Relaxed crystal structures

MgInSiN3 (C2221), relaxed in r2SCAN:
{"group": "C222_1", "cell": {"a": 4.736, "b": 13.533, "c": 4.517}, "sites": [["Mg", "4b", 0, 0.2465, 0.25], ["In", "4b", 0, 0.5879, 0.25], ["Si", "4b", 0, 0.9181, 0.25], ["N", "4a", 0.1876, 0, 0], ["N", "8c", 0.2207, 0.1574, 0.5499]]}

MgInSiN3 (Cc), relaxed in r2SCAN:
{"group": "Cc", "cell": {"a": 9.888, "b": 5.713, "c": 5.122, "beta": 90.16}, "sites": [["Mg", "4a", 0.167, 0.3339, 0.02], ["In", "4a", 0.8418, 0.3242, 0.0188], ["Si", "4a", 0.01, 0.1593, 0.5224], ["N", "4a", 0.0099, 0.1182, 0.8678], ["N", "4a", 0.1491, 0.3165, 0.426], ["N", "4a", 0.8595, 0.304, 0.4427]]}

MgInSiN3 (P21), relaxed in r2SCAN:
{"group": "P2_1", "cell": {"a": 6.638, "b": 5.24, "c": 8.514, "beta": 99.84}, "sites": [["Si", "2a", 0.7978, 0.0145, 0.7296], ["Mg", "2a", 0.3105, 0.0013, 0.7398], ["Si", "2a", 0.63, 0, 0.0392], ["Mg", "2a", 0.1395, -0.003, 0.0486], ["In", "2a", 0.9706, 0.0057, 0.3853], ["In", "2a", 0.4762, 0.0077, 0.377], ["N", "2a", 0.8033, 0.3448, 0.7263], ["N", "2a", 0.303, 0.3951, 0.7644], ["N", "2a", 0.6005, 0.3383, 0.0365], ["N", "2a", 0.171, 0.4121, 0.0686], ["N", "2a", 0.9962, 0.4131, 0.362], ["N", "2a", 0.4415, 0.416, 0.3742]]}

MgInSiN3 (P21), relaxed in r2SCAN:
{"group": "P2_1", "cell": {"a": 5.707, "b": 5.123, "c": 5.72, "beta": 120.11}, "sites": [["Mg", "2a", 0.3302, 0.02, 0.4904], ["In", "2a", 0.6806, 0.0196, 0.1795], ["Si", "2a", 0.0032, 0.5227, 0.159], ["N", "2a", 0.0063, 0.8684, 0.1226], ["N", "2a", 0.2918, 0.4246, 0.4467], ["N", "2a", 0.7114, 0.4437, 0.1709]]}

MgInSiN3 (Pna21), relaxed in r2SCAN:
{"group": "Pna2_1", "cell": {"a": 5.727, "b": 9.882, "c": 5.115}, "sites": [["Mg", "4a", 0.3257, 0.1663, 0.02], ["In", "4a", 0.3364, 0.8416, 0.0229], ["Si", "4a", 0.158, -0.0014, 0.5236], ["N", "4a", 0.1189, 0.0039, 0.8692], ["N", "4a", 0.3013, 0.1458, 0.4261], ["N", "4a", 0.3164, 0.856, 0.4448]]}

MgInSiN3 (C2221), relaxed in r2SCAN:
{"group": "C222_1", "cell": {"a": 4.801, "b": 13.053, "c": 4.624}, "sites": [["In", "4b", 0, 0.244, 0.25], ["Mg", "4b", 0, 0.574, 0.25], ["Si", "4b", 0, 0.9259, 0.25], ["N", "4a", 0.1934, 0, 0], ["N", "8c", 0.2303, 0.1488, 0.5426]]}

MgInSiN3 (P61), relaxed in r2SCAN:
{"group": "P6_1", "cell": {"a": 5.742, "c": 15.15}, "sites": [["Si", "6a", 0.3215, 0.0165, 0], ["Mg", "6a", 0.0129, 0.3437, -0.0149], ["In", "6a", 0.6486, 0.6485, 0.0044], ["N", "6a", 0.3094, 0.0348, 0.1198], ["N", "6a", 0.0429, 0.3359, 0.12], ["N", "6a", 0.6148, 0.6145, 0.1472]]}

MgInSiN3 (P42nm), relaxed in r2SCAN:
{"group": "P4_2nm", "cell": {"a": 5.533, "c": 9.894}, "sites": [["Si", "4c", 0.1675, 0.1675, 0], ["Mg", "4c", 0.1767, 0.1767, 0.3404], ["In", "4c", 0.1862, 0.1862, 0.669], ["N", "4c", 0.3432, 0.3432, 0.4974], ["N", "4c", 0.2991, 0.2991, 0.8614], ["N", "4c", 0.2863, 0.2863, 0.1492]]}
